Relaxed structures: Fd-3m ZrMo2(111) on P-3m1 Nd2O2S(0001)

4 cells of ZrMo2(111) on 7 of Nd2O2S(0001), with [01-1] along [5-4-10]; the film is strained by −2.4% and −2.4% in the plane and +1.8% along its normal. The learned potential PET-MAD placed the film on the substrate, for up to three pairs of terminations. DFT then relaxed up to 6 Å on each side of the interface, with the rest of the substrate held and the rest of the film rigid, and the same atoms of each slab alone.

The interface (48 Mo, 42 Nd, 42 O, 21 S and 24 Zr atoms), relaxed in r2SCAN+rVV10:
177
Lattice="-1.9788 10.2821 0 -7.9152 -6.8547 0 0 0 46.08" pbc="T T F"
O -7.92 -4.573 6.896
O -5.941 -1.145 6.896
O -1.983 -1.145 6.896
O -7.92 2.282 6.896
O -3.962 2.282 6.896
O -5.941 5.71 6.896
O -1.983 5.71 6.896
Nd -7.921 -2.288 7.495
Nd -3.963 -2.288 7.495
Nd -5.942 1.14 7.495
Nd -1.984 1.14 7.495
Nd -7.921 4.567 7.495
Nd -3.963 4.567 7.495
Nd -1.984 7.994 7.495
S -5.94 -3.426 9.488
S -7.919 0.002 9.488
S -3.961 0.002 9.488
S -0.004 0.002 9.488
S -5.94 3.429 9.488
S -1.983 3.429 9.488
S -3.961 6.856 9.488
Nd -7.922 -4.573 11.466
Nd -5.943 -1.145 11.466
Nd -1.986 -1.145 11.466
Nd -7.922 2.282 11.466
Nd -3.965 2.282 11.466
Nd -5.943 5.709 11.466
Nd -1.986 5.709 11.466
O -7.915 -2.285 12.14
O -3.958 -2.285 12.14
O -5.936 1.143 12.14
O -1.979 1.143 12.14
O -7.915 4.57 12.14
O -3.958 4.57 12.14
O -1.979 7.997 12.14
O -7.915 -4.57 13.897
O -5.936 -1.142 13.897
O -1.979 -1.142 13.897
O -7.915 2.285 13.897
O -3.958 2.285 13.897
O -5.936 5.712 13.897
O -1.979 5.712 13.897
Nd -7.915 -2.285 14.513
Nd -3.958 -2.285 14.513
Nd -5.936 1.143 14.513
Nd -1.979 1.143 14.513
Nd -7.915 4.57 14.513
Nd -3.958 4.57 14.513
Nd -1.979 7.997 14.513
S -5.936 -3.427 16.422
S -7.915 0 16.422
S -3.958 0 16.422
S 0 0 16.422
S -5.936 3.427 16.422
S -1.979 3.427 16.422
S -3.958 6.855 16.422
Nd -7.915 -4.57 18.332
Nd -5.936 -1.142 18.332
Nd -1.979 -1.142 18.332
Nd -7.915 2.285 18.332
Nd -3.958 2.285 18.332
Nd -5.936 5.712 18.332
Nd -1.979 5.712 18.332
O -7.915 -2.285 18.948
O -3.958 -2.285 18.948
O -5.936 1.143 18.948
O -1.979 1.143 18.948
O -7.915 4.57 18.948
O -3.958 4.57 18.948
O -1.979 7.997 18.948
O -7.915 -4.57 20.705
O -5.936 -1.142 20.705
O -1.979 -1.142 20.705
O -7.915 2.285 20.705
O -3.958 2.285 20.705
O -5.936 5.712 20.705
O -1.979 5.712 20.705
Nd -7.92 -2.286 21.327
Nd -3.958 -2.285 21.316
Nd -5.941 1.145 21.33
Nd -1.977 1.147 21.328
Nd -7.915 4.564 21.331
Nd -3.955 4.566 21.328
Nd -1.975 8.001 21.331
S -5.927 -3.47 23.204
S -4.001 0.013 23.201
S -3.931 6.881 23.204
S -7.945 -0.03 23.258
S -0.012 0.04 23.256
S -5.897 3.416 23.258
S -1.979 3.43 23.316
Nd -6.039 -1.351 25.077
Nd -2.112 -0.946 25.078
Nd -5.707 5.721 25.08
Nd -7.819 -4.584 25.153
Nd -4.02 2.208 25.158
Nd -2.013 5.813 25.159
Nd -7.916 2.275 25.277
O -3.958 -2.288 25.538
O -5.928 0.967 25.633
O -7.769 4.654 25.628
O -2.149 8.093 25.622
O -8.292 -2.425 26.324
O -1.911 1.526 26.322
O -3.647 4.322 26.329
Zr -1.974 3.425 27.507
Mo -3.958 -2.284 27.618
Zr -5.869 0.362 27.625
Zr -7.293 4.991 27.619
Zr -2.675 8.323 27.624
Mo -8.647 -0.662 27.988
Mo -0.211 0.963 27.978
Mo -4.997 3.115 27.977
Zr -6.908 -2.778 28.43
Zr -2.9 0.518 28.42
Zr -4.038 5.674 28.428
Zr -7.912 2.268 28.859
Mo -4.478 -3.681 30.169
Mo -2.508 -2.048 30.168
Mo -4.89 -1.162 30.163
Mo -0.995 2.289 30.187
Mo -3.452 3.121 30.181
Mo -1.497 4.841 30.194
Mo -6.457 -5.392 30.295
Mo -7.394 -0.303 30.257
Mo -0.506 -0.313 30.257
Mo -5.394 1.412 30.298
Mo -5.949 4.012 30.254
Mo -2.018 7.379 30.296
Zr -6.93 -2.847 31.868
Zr -2.956 0.552 31.867
Zr -3.978 5.689 31.866
Zr -7.919 2.273 31.963
Mo -5.935 -0.017 32.492
Mo -1.981 3.423 32.453
Mo -6.925 5.141 32.494
Mo -2.979 8.564 32.491
Zr -7.916 -5.718 33.041
Zr -3.959 -2.29 33.041
Zr -8.906 -0.577 33.041
Zr -4.948 2.851 33.041
Mo -5.942 -4.009 34.707
Mo -8.413 -3.139 34.706
Mo -6.425 -1.433 34.708
Mo -1.985 -0.582 34.707
Mo -4.455 0.288 34.706
Mo -6.932 1.132 34.707
Mo -9.402 2.002 34.706
Mo -2.467 1.994 34.708
Mo -7.414 3.708 34.708
Mo -2.974 4.559 34.707
Mo -5.445 5.429 34.706
Mo -3.457 7.135 34.708
Zr -7.918 -5.716 36.366
Zr -3.96 -2.289 36.366
Zr -8.907 -0.575 36.366
Zr -4.95 2.852 36.366
Mo -6.93 -2.858 36.928
Mo -2.972 0.569 36.928
Mo -7.919 2.283 36.928
Mo -3.961 5.71 36.928
Zr -5.942 -0.001 37.489
Zr -1.984 3.426 37.489
Zr -6.931 5.14 37.489
Zr -2.974 8.568 37.489
Mo -7.666 -4.25 39.055
Mo -5.34 -2.802 39.056
Mo -7.764 -1.513 39.055
Mo -3.708 -0.822 39.055
Mo -1.382 0.626 39.056
Mo -8.655 0.892 39.055
Mo -3.806 1.914 39.055
Mo -6.329 2.339 39.056
Mo -8.753 3.628 39.055
Mo -4.698 4.319 39.055
Mo -2.372 5.767 39.056
Mo -4.796 7.056 39.055

The strained slab of Fd-3m ZrMo2(111) alone (48 Mo and 24 Zr atoms), relaxed in r2SCAN+rVV10:
72
Lattice="-1.9788 10.2821 0 -7.9152 -6.8547 0 0 0 25.6" pbc="T T F"
Zr -5.954 -0.02 7.011
Zr -1.997 3.407 7.011
Zr -6.944 5.121 7.011
Zr -2.986 8.548 7.011
Mo -7.928 -5.729 7.481
Mo -3.971 -2.302 7.481
Mo -8.918 -0.588 7.481
Mo -4.96 2.839 7.481
Zr -6.939 -2.86 8.084
Zr -2.982 0.568 8.084
Zr -7.929 2.281 8.084
Zr -3.971 5.709 8.084
Mo -6.444 -5.439 9.702
Mo -4.471 -3.729 9.7
Mo -2.486 -2.012 9.702
Mo -4.967 -1.151 9.704
Mo -7.433 -0.298 9.702
Mo -0.514 -0.302 9.7
Mo -5.461 1.412 9.7
Mo -1.01 2.276 9.704
Mo -3.475 3.129 9.702
Mo -5.957 3.99 9.704
Mo -1.503 4.839 9.7
Mo -1.999 7.417 9.704
Zr -6.943 -2.87 11.368
Zr -2.986 0.558 11.368
Zr -7.933 2.271 11.368
Zr -3.975 5.699 11.368
Mo -5.953 -0.009 11.932
Mo -1.995 3.418 11.932
Mo -6.942 5.132 11.932
Mo -2.985 8.559 11.932
Zr -7.932 -5.724 12.505
Zr -3.974 -2.297 12.505
Zr -8.921 -0.583 12.505
Zr -4.963 2.844 12.505
Mo -5.957 -4.016 14.172
Mo -8.428 -3.146 14.171
Mo -6.44 -1.44 14.173
Mo -2 -0.588 14.172
Mo -4.471 0.282 14.171
Mo -6.947 1.125 14.172
Mo -9.418 1.996 14.171
Mo -2.482 1.987 14.173
Mo -7.429 3.701 14.173
Mo -2.989 4.553 14.172
Mo -5.46 5.423 14.171
Mo -3.472 7.129 14.173
Zr -7.933 -5.723 15.83
Zr -3.976 -2.295 15.83
Zr -8.923 -0.582 15.83
Zr -4.965 2.846 15.83
Mo -6.945 -2.865 16.392
Mo -2.987 0.563 16.392
Mo -7.934 2.276 16.392
Mo -3.977 5.704 16.392
Zr -5.957 -0.007 16.953
Zr -2 3.42 16.953
Zr -6.947 5.134 16.953
Zr -2.989 8.561 16.953
Mo -7.681 -4.256 18.519
Mo -5.355 -2.808 18.52
Mo -7.779 -1.519 18.519
Mo -3.724 -0.829 18.519
Mo -1.398 0.619 18.52
Mo -8.671 0.885 18.519
Mo -3.822 1.908 18.519
Mo -6.345 2.333 18.52
Mo -8.769 3.622 18.519
Mo -4.713 4.312 18.519
Mo -2.387 5.76 18.52
Mo -4.811 7.049 18.519

The interface (48 Mo, 42 Nd, 42 O, 21 S and 24 Zr atoms), relaxed in r2SCAN+rVV10:
177
Lattice="-1.9788 10.2821 0 -7.9152 -6.8547 0 0 0 46.08" pbc="T T F"
O -7.92 -4.573 6.688
O -5.941 -1.145 6.688
O -1.983 -1.145 6.688
O -7.92 2.282 6.688
O -3.962 2.282 6.688
O -5.941 5.71 6.688
O -1.983 5.71 6.688
Nd -7.921 -2.288 7.285
Nd -3.963 -2.288 7.285
Nd -5.942 1.14 7.285
Nd -1.984 1.14 7.285
Nd -7.921 4.567 7.285
Nd -3.963 4.567 7.285
Nd -1.984 7.994 7.285
S -5.94 -3.426 9.279
S -7.919 0.002 9.279
S -3.961 0.002 9.279
S -0.004 0.002 9.279
S -5.94 3.429 9.279
S -1.983 3.429 9.279
S -3.961 6.856 9.279
Nd -7.922 -4.573 11.257
Nd -5.943 -1.145 11.257
Nd -1.986 -1.145 11.257
Nd -7.922 2.282 11.257
Nd -3.965 2.282 11.257
Nd -5.943 5.709 11.257
Nd -1.986 5.709 11.257
O -7.915 -2.285 11.931
O -3.958 -2.285 11.931
O -5.936 1.143 11.931
O -1.979 1.143 11.931
O -7.915 4.57 11.931
O -3.958 4.57 11.931
O -1.979 7.997 11.931
O -7.915 -4.57 13.688
O -5.936 -1.142 13.688
O -1.979 -1.142 13.688
O -7.915 2.285 13.688
O -3.958 2.285 13.688
O -5.936 5.712 13.688
O -1.979 5.712 13.688
Nd -7.915 -2.285 14.304
Nd -3.958 -2.285 14.304
Nd -5.936 1.143 14.304
Nd -1.979 1.143 14.304
Nd -7.915 4.57 14.304
Nd -3.958 4.57 14.304
Nd -1.979 7.997 14.304
S -5.936 -3.427 16.213
S -7.915 0 16.213
S -3.958 0 16.213
S 0 0 16.213
S -5.936 3.427 16.213
S -1.979 3.427 16.213
S -3.958 6.855 16.213
Nd -7.915 -4.57 18.123
Nd -5.936 -1.142 18.123
Nd -1.979 -1.142 18.123
Nd -7.915 2.285 18.123
Nd -3.958 2.285 18.123
Nd -5.936 5.712 18.123
Nd -1.979 5.712 18.123
O -7.915 -2.285 18.739
O -3.958 -2.285 18.739
O -5.936 1.143 18.739
O -1.979 1.143 18.739
O -7.915 4.57 18.739
O -3.958 4.57 18.739
O -1.979 7.997 18.739
O -7.915 -4.57 20.496
O -5.936 -1.142 20.496
O -1.979 -1.142 20.496
O -7.915 2.285 20.496
O -3.958 2.285 20.496
O -5.936 5.712 20.496
O -1.979 5.712 20.496
Nd -7.92 -2.286 21.108
Nd -3.954 -2.289 21.109
Nd -5.934 1.147 21.108
Nd -1.982 1.144 21.114
Nd -7.914 4.571 21.113
Nd -3.957 4.57 21.125
Nd -1.979 7.995 21.113
S -5.925 -3.473 22.958
S -7.96 0.011 22.957
S -3.927 0.034 22.963
S -0.005 0.003 23.021
S -2.064 3.429 23.106
S -5.89 3.498 23.1
S -3.916 6.783 23.102
Nd -5.943 -1.144 24.604
Nd -8.05 -4.588 24.925
Nd -1.896 -1.25 24.927
Nd -7.871 2.422 24.91
Nd -4.141 2.199 25.077
Nd -1.8 5.601 25.073
Nd -5.919 5.911 25.063
O -7.964 4.813 25.441
O -1.739 7.919 25.443
O -2.178 0.974 25.454
O -7.643 -2.369 25.569
O -4.029 -2.03 25.555
O -6.152 0.96 25.557
O -3.952 4.583 26.074
Mo -4.453 -1.167 27.538
Mo -6.727 0.191 27.515
Mo -2.333 1.015 27.482
Mo -7.84 4.963 27.464
Mo -1.644 7.753 27.468
Mo -6.568 -2.503 27.56
Mo -2.955 3.418 27.74
Mo -5.451 4.293 27.739
Mo -3.44 6.038 27.74
Mo -0.485 2.516 28.029
Mo -7.452 2.606 28.024
Mo -3.872 8.606 28.034
Zr -8.88 -1.621 29.243
Zr -4.008 -3.467 29.264
Zr -4.859 1.666 29.258
Zr -9.873 3.443 29.398
Mo -6.861 -3.966 29.917
Mo -3.003 -0.541 29.908
Mo -7.901 1.095 29.922
Mo -3.935 4.576 29.96
Zr -5.919 -1.132 30.402
Zr -1.957 2.305 30.528
Zr -6.903 4.004 30.528
Zr -2.954 7.436 30.524
Mo -5.439 -3.693 32.136
Mo -8.379 -0.273 32.136
Mo -3.943 0.564 32.138
Mo -7.406 -5.414 32.174
Mo -7.901 -2.831 32.176
Mo -3.455 -2 32.168
Mo -1.473 -0.273 32.171
Mo -6.399 1.43 32.169
Mo -8.891 2.288 32.173
Mo -4.446 3.139 32.162
Mo -2.44 4.864 32.154
Mo -4.939 5.733 32.159
Zr -5.922 -1.138 33.843
Zr -1.965 2.289 33.843
Zr -6.912 4.003 33.843
Zr -2.954 7.43 33.843
Mo -8.89 -1.711 34.408
Mo -4.933 1.717 34.408
Mo -9.88 3.43 34.408
Mo -5.922 6.858 34.408
Zr -6.912 -3.993 34.961
Zr -2.955 -0.565 34.961
Zr -7.902 1.148 34.961
Zr -3.944 4.576 34.961
Mo -4.93 -2.278 36.623
Mo -7.405 -1.418 36.622
Mo -5.426 0.294 36.629
Mo -0.973 1.149 36.623
Mo -3.447 2.009 36.622
Mo -5.919 2.863 36.623
Mo -8.394 3.723 36.622
Mo -1.468 3.721 36.629
Mo -6.415 5.435 36.629
Mo -1.962 6.29 36.623
Mo -4.437 7.15 36.622
Mo -2.458 8.862 36.629
Zr -6.908 -3.982 38.269
Zr -2.951 -0.554 38.269
Zr -7.898 1.159 38.269
Zr -3.94 4.587 38.269
Mo -5.916 -1.13 38.784
Mo -1.958 2.297 38.784
Mo -6.905 4.011 38.784
Mo -2.948 7.438 38.784
Zr -7.898 -6.836 39.263
Zr -3.941 -3.409 39.263
Zr -8.888 -1.695 39.263
Zr -4.93 1.732 39.263

The strained slab of Fd-3m ZrMo2(111) alone (48 Mo and 24 Zr atoms), relaxed in r2SCAN+rVV10:
72
Lattice="-1.9788 10.2821 0 -7.9152 -6.8547 0 0 0 25.6" pbc="T T F"
Mo -6.29 -2.554 7.011
Mo -4.52 -0.774 7.021
Mo -6.976 -0.056 7.025
Mo -2.333 0.873 7.011
Mo -7.28 2.587 7.011
Mo -0.563 2.653 7.021
Mo -3.019 3.372 7.025
Mo -5.51 4.367 7.021
Mo -7.966 5.086 7.025
Mo -3.322 6.014 7.011
Mo -1.552 7.794 7.021
Mo -4.008 8.513 7.025
Zr -7.909 -6.837 8.563
Zr -3.952 -3.409 8.563
Zr -8.899 -1.695 8.563
Zr -4.941 1.732 8.563
Mo -6.927 -3.983 9.21
Mo -2.969 -0.555 9.21
Mo -7.916 1.159 9.21
Mo -3.958 4.586 9.21
Zr -5.932 -1.118 9.71
Zr -1.975 2.309 9.71
Zr -6.922 4.023 9.71
Zr -2.964 7.45 9.71
Mo -7.415 -5.415 11.416
Mo -5.431 -3.695 11.413
Mo -7.914 -2.837 11.416
Mo -3.457 -1.988 11.416
Mo -8.404 -0.274 11.416
Mo -1.473 -0.267 11.413
Mo -3.957 0.591 11.416
Mo -6.42 1.446 11.413
Mo -8.904 2.305 11.416
Mo -4.447 3.153 11.416
Mo -2.462 4.874 11.413
Mo -4.946 5.732 11.416
Zr -5.929 -1.13 13.099
Zr -1.972 2.297 13.099
Zr -6.919 4.011 13.099
Zr -2.961 7.438 13.099
Mo -7.908 -6.843 13.664
Mo -3.95 -3.416 13.664
Mo -8.897 -1.702 13.664
Mo -4.94 1.725 13.664
Zr -6.919 -3.985 14.216
Zr -2.961 -0.557 14.216
Zr -7.908 1.156 14.216
Zr -3.951 4.584 14.216
Mo -4.937 -2.27 15.879
Mo -7.411 -1.41 15.878
Mo -5.433 0.302 15.885
Mo -0.979 1.157 15.879
Mo -3.454 2.017 15.878
Mo -5.926 2.871 15.879
Mo -8.401 3.731 15.878
Mo -1.475 3.729 15.885
Mo -6.422 5.443 15.885
Mo -1.969 6.298 15.879
Mo -4.443 7.158 15.878
Mo -2.465 8.87 15.885
Zr -6.915 -3.974 17.525
Zr -2.957 -0.546 17.525
Zr -7.904 1.167 17.525
Zr -3.947 4.595 17.525
Mo -5.922 -1.122 18.04
Mo -1.965 2.305 18.04
Mo -6.912 4.019 18.04
Mo -2.954 7.446 18.04
Zr -7.905 -6.828 18.519
Zr -3.948 -3.401 18.519
Zr -8.895 -1.687 18.519
Zr -4.937 1.74 18.519

The interface (48 Mo, 42 Nd, 42 O, 21 S and 24 Zr atoms), relaxed in r2SCAN+rVV10:
177
Lattice="-1.9788 10.2821 0 -7.9152 -6.8547 0 0 0 48" pbc="T T F"
O -7.92 -4.573 7.278
O -5.941 -1.145 7.278
O -1.983 -1.145 7.278
O -7.92 2.282 7.278
O -3.962 2.282 7.278
O -5.941 5.71 7.278
O -1.983 5.71 7.278
Nd -7.921 -2.288 7.876
Nd -3.963 -2.288 7.876
Nd -5.942 1.14 7.876
Nd -1.984 1.14 7.876
Nd -7.921 4.567 7.876
Nd -3.963 4.567 7.876
Nd -1.984 7.994 7.876
S -5.94 -3.426 9.869
S -7.919 0.002 9.869
S -3.961 0.002 9.869
S -0.004 0.002 9.869
S -5.94 3.429 9.869
S -1.983 3.429 9.869
S -3.961 6.856 9.869
Nd -7.922 -4.573 11.848
Nd -5.943 -1.145 11.848
Nd -1.986 -1.145 11.848
Nd -7.922 2.282 11.848
Nd -3.965 2.282 11.848
Nd -5.943 5.709 11.848
Nd -1.986 5.709 11.848
O -7.915 -2.285 12.521
O -3.958 -2.285 12.521
O -5.936 1.143 12.521
O -1.979 1.143 12.521
O -7.915 4.57 12.521
O -3.958 4.57 12.521
O -1.979 7.997 12.521
O -7.915 -4.57 14.278
O -5.936 -1.142 14.278
O -1.979 -1.142 14.278
O -7.915 2.285 14.278
O -3.958 2.285 14.278
O -5.936 5.712 14.278
O -1.979 5.712 14.278
Nd -7.915 -2.285 14.894
Nd -3.958 -2.285 14.894
Nd -5.936 1.143 14.894
Nd -1.979 1.143 14.894
Nd -7.915 4.57 14.894
Nd -3.958 4.57 14.894
Nd -1.979 7.997 14.894
S -5.936 -3.427 16.804
S -7.915 0 16.804
S -3.958 0 16.804
S 0 0 16.804
S -5.936 3.427 16.804
S -1.979 3.427 16.804
S -3.958 6.855 16.804
Nd -7.915 -4.57 18.713
Nd -5.936 -1.142 18.713
Nd -1.979 -1.142 18.713
Nd -7.915 2.285 18.713
Nd -3.958 2.285 18.713
Nd -5.936 5.712 18.713
Nd -1.979 5.712 18.713
O -7.915 -2.285 19.329
O -3.958 -2.285 19.329
O -5.936 1.143 19.329
O -1.979 1.143 19.329
O -7.915 4.57 19.329
O -3.958 4.57 19.329
O -1.979 7.997 19.329
O -7.915 -4.57 21.086
O -5.936 -1.142 21.086
O -1.979 -1.142 21.086
O -7.915 2.285 21.086
O -3.958 2.285 21.086
O -5.936 5.712 21.086
O -1.979 5.712 21.086
Nd -7.919 -2.278 21.721
Nd -3.961 -2.297 21.701
Nd -5.949 1.136 21.707
Nd -1.986 1.16 21.693
Nd -7.902 4.578 21.695
Nd -3.956 4.568 21.71
Nd -1.966 7.987 21.701
S -7.85 -6.775 23.541
S -7.89 0.017 23.588
S -4.033 -0.046 23.598
S -2.054 3.465 23.592
S -3.977 6.797 23.637
S -5.874 -3.492 23.654
S -5.922 3.434 23.727
Nd -1.839 -1.079 25.271
Nd -8.105 -4.455 25.474
Nd -5.902 -1.324 25.536
Nd -7.982 2.402 25.53
Nd -4.075 2.053 25.614
Nd -1.911 5.809 25.591
O -2.062 1.126 25.828
Nd -5.819 5.683 25.762
O -1.928 8.083 25.924
O -7.915 -2.224 25.959
O -3.705 -2.26 26.231
O -3.824 4.388 26.25
O -8.022 4.75 26.241
O -6.284 0.902 26.271
Zr -3.044 -1.785 28.189
Zr -7.109 0.443 28.181
Zr -6.356 -5.221 28.276
Zr -3.491 3.981 28.268
Mo -6.971 -2.367 29.633
Mo -3.01 1.114 29.62
Mo -2.034 7.935 29.575
Mo -5.002 -0.578 29.748
Mo -0.638 0.154 29.682
Mo -5.366 2.033 29.722
Mo -0.982 2.804 29.663
Mo -5.944 4.52 29.738
Mo -1.389 5.385 29.696
Mo -4.568 -3.316 29.792
Mo -8.025 2.696 29.762
Mo -3.968 6.275 29.771
Zr -6.492 -4.956 31.399
Zr -2.527 -1.497 31.365
Zr -7.445 0.225 31.351
Zr -3.473 3.663 31.391
Mo -5.49 -2.062 31.974
Mo -1.523 1.364 31.951
Mo -6.472 3.07 31.984
Mo -2.486 6.51 31.961
Zr -8.428 -2.635 32.472
Zr -4.472 0.808 32.492
Zr -9.46 2.493 32.478
Zr -5.474 5.929 32.521
Mo -7.949 -5.206 34.182
Mo -5.97 -3.493 34.182
Mo -3.992 -1.779 34.182
Mo -6.466 -0.922 34.182
Mo -8.939 -0.065 34.182
Mo -2.012 -0.065 34.182
Mo -6.96 1.648 34.182
Mo -2.509 2.505 34.182
Mo -4.981 3.362 34.182
Mo -7.455 4.219 34.182
Mo -3.002 5.076 34.182
Mo -3.498 7.646 34.182
Zr -8.445 -2.634 35.834
Zr -4.488 0.793 35.834
Zr -9.435 2.507 35.834
Zr -5.477 5.934 35.834
Mo -6.465 -4.919 36.416
Mo -2.508 -1.492 36.416
Mo -7.455 0.222 36.416
Mo -3.497 3.649 36.416
Zr -5.478 -2.061 36.962
Zr -1.52 1.366 36.962
Zr -6.467 3.08 36.962
Zr -2.51 6.507 36.962
Mo -7.445 -3.785 38.617
Mo -7.946 -1.187 38.619
Mo -3.487 -0.358 38.617
Mo -5.987 0.51 38.616
Mo -8.434 1.356 38.617
Mo -3.988 2.24 38.619
Mo -2.029 3.938 38.616
Mo -8.935 3.954 38.619
Mo -4.477 4.783 38.617
Mo -6.976 5.651 38.616
Mo -4.977 7.381 38.619
Mo -3.018 9.079 38.616
Zr -5.481 -2.053 40.161
Zr -1.524 1.375 40.161
Zr -6.471 3.088 40.161
Zr -2.513 6.516 40.161
Mo -8.452 -2.631 40.588
Mo -4.494 0.797 40.588
Mo -9.441 2.51 40.588
Mo -5.483 5.938 40.588

The strained slab of Fd-3m ZrMo2(111) alone (48 Mo and 24 Zr atoms), relaxed in r2SCAN+rVV10:
72
Lattice="-1.9788 10.2821 0 -7.9152 -6.8547 0 0 0 25.6" pbc="T T F"
Zr -6.469 -4.904 6.624
Zr -2.512 -1.485 6.625
Zr -7.463 0.227 6.624
Zr -3.508 3.643 6.623
Mo -4.476 -3.217 8.07
Mo -6.99 -2.346 8.07
Mo -4.982 -0.611 8.053
Mo -0.519 0.211 8.067
Mo -3.028 1.077 8.072
Mo -5.472 1.923 8.071
Mo -7.98 2.795 8.066
Mo -1.023 2.82 8.052
Mo -5.971 4.532 8.053
Mo -1.515 5.353 8.065
Mo -4.019 6.219 8.065
Mo -2.013 7.957 8.054
Zr -6.476 -4.923 9.73
Zr -2.518 -1.496 9.732
Zr -7.466 0.218 9.732
Zr -3.508 3.646 9.731
Mo -5.488 -2.071 10.331
Mo -1.53 1.357 10.331
Mo -6.476 3.071 10.331
Mo -2.519 6.499 10.332
Zr -8.454 -2.633 10.848
Zr -9.442 2.508 10.849
Zr -5.484 5.934 10.849
Zr -4.496 0.793 10.85
Mo -7.958 -5.203 12.544
Mo -5.979 -3.489 12.544
Mo -4 -1.775 12.544
Mo -6.475 -0.919 12.544
Mo -8.947 -0.062 12.544
Mo -2.021 -0.062 12.544
Mo -6.968 1.652 12.544
Mo -2.517 2.509 12.544
Mo -4.99 3.366 12.544
Mo -7.464 4.222 12.544
Mo -3.011 5.079 12.544
Mo -3.507 7.65 12.544
Zr -8.454 -2.631 14.196
Zr -4.496 0.797 14.196
Zr -9.443 2.51 14.196
Zr -5.486 5.938 14.196
Mo -6.474 -4.916 14.778
Mo -2.516 -1.488 14.778
Mo -7.463 0.225 14.778
Mo -3.506 3.653 14.778
Zr -5.487 -2.058 15.324
Zr -1.529 1.369 15.324
Zr -6.476 3.083 15.324
Zr -2.518 6.51 15.324
Mo -7.453 -3.782 16.978
Mo -7.954 -1.184 16.981
Mo -3.496 -0.355 16.978
Mo -5.995 0.514 16.978
Mo -8.443 1.359 16.978
Mo -3.997 2.244 16.981
Mo -2.038 3.941 16.978
Mo -8.944 3.958 16.981
Mo -4.485 4.786 16.978
Mo -6.985 5.655 16.978
Mo -4.986 7.385 16.981
Mo -3.027 9.082 16.978
Zr -5.49 -2.049 18.523
Zr -1.533 1.378 18.523
Zr -6.48 3.092 18.523
Zr -2.522 6.519 18.523
Mo -8.46 -2.627 18.95
Mo -4.503 0.8 18.95
Mo -9.45 2.514 18.95
Mo -5.492 5.941 18.95
